Relaxed structures: P-4m2 InGaSb2(100) [zincblende (110)] on F-43m InSb(110)

1 cell of InGaSb2(100) on 1 of InSb(110), with [010] along [1-10]; the film is strained by +3.9% and +2.2% in the plane and −1.6% along its normal. The learned potential PET-MAD placed the film on the substrate, for up to three pairs of terminations. DFT then relaxed up to 6 Å on each side of the interface, with the rest of the substrate held and the rest of the film rigid, and the same atoms of each slab alone.

The strained slab of P-4m2 InGaSb2(100) [zincblende (110)] alone (5 Ga, 5 In and 10 Sb atoms), relaxed in r2SCAN+rVV10:
20
Lattice="4.6157 0 0 0 6.5275 0 0 0 33.6" pbc="T T F"
Sb 4.59 4.816 6.74
Ga 2.278 3.655 7.581
In 4.593 6.443 9.085
Sb 2.284 1.604 9.254
Ga 2.278 3.216 11.408
Sb 4.588 4.709 11.362
Sb 2.275 1.639 13.577
In 4.582 6.473 13.578
Ga 2.274 3.199 15.765
Sb 4.583 4.68 15.766
Sb 2.275 1.639 17.952
In 4.582 6.473 17.953
Ga 2.274 3.199 20.14
Sb 4.583 4.68 20.141
Sb 2.275 1.639 22.327
In 4.582 6.473 22.328
Sb 4.587 4.627 24.513
Ga 2.278 3.164 24.555
In 4.576 0.394 26.121
Sb 2.271 1.817 26.86

The interface (5 Ga, 15 In and 20 Sb atoms), relaxed in r2SCAN+rVV10:
40
Lattice="4.6157 0 0 0 6.5275 0 0 0 57.6" pbc="T T F"
Sb 0 5.098 7.193
In 2.305 3.734 8.01
In 0.006 6.472 9.694
Sb 2.314 1.583 9.788
In 2.308 3.264 12.062
Sb 0 4.896 12.062
In 0 0 14.37
Sb 2.308 1.632 14.37
In 2.308 3.264 16.678
Sb 0 4.896 16.678
In 0 0 18.985
Sb 2.308 1.632 18.985
In 2.308 3.264 21.293
Sb 0 4.896 21.293
In 0 0 23.601
Sb 2.308 1.632 23.601
In 2.302 3.279 25.883
Sb 4.61 4.901 25.911
In 4.608 0.003 28.219
Sb 2.302 1.637 28.169
In 2.296 3.25 30.477
Sb 4.605 4.904 30.544
Sb 2.294 1.431 32.645
Ga 4.601 6.486 32.689
In 2.29 3.228 34.834
Sb 4.598 4.917 34.858
Sb 2.287 1.438 37.028
Ga 4.593 6.484 37.027
In 2.285 3.231 39.216
Sb 4.594 4.924 39.215
Sb 2.287 1.438 41.403
Ga 4.593 6.484 41.402
In 2.285 3.231 43.591
Sb 4.594 4.924 43.59
Sb 2.287 1.438 45.779
Ga 4.593 6.484 45.778
Sb 4.599 4.858 47.913
In 2.291 3.168 48.055
Ga 4.593 0.385 49.575
Sb 2.289 1.548 50.407

The strained slab of P-4m2 InGaSb2(100) [zincblende (110)] alone (5 Ga, 5 In and 10 Sb atoms), relaxed in r2SCAN+rVV10:
20
Lattice="4.6157 0 0 0 6.5275 0 0 0 33.6" pbc="T T F"
Sb 4.598 5.12 6.754
In 2.29 3.677 7.467
Sb 2.292 1.397 9.076
Ga 4.6 6.444 9.066
In 2.289 3.225 11.278
Sb 4.597 4.926 11.291
Sb 2.287 1.438 13.472
Ga 4.593 6.484 13.471
In 2.285 3.231 15.66
Sb 4.594 4.924 15.659
Sb 2.287 1.438 17.848
Ga 4.593 6.484 17.846
In 2.285 3.231 20.035
Sb 4.594 4.924 20.034
Sb 2.287 1.438 22.223
Ga 4.593 6.484 22.222
Sb 4.599 4.858 24.358
In 2.291 3.168 24.499
Ga 4.593 0.385 26.02
Sb 2.289 1.548 26.852
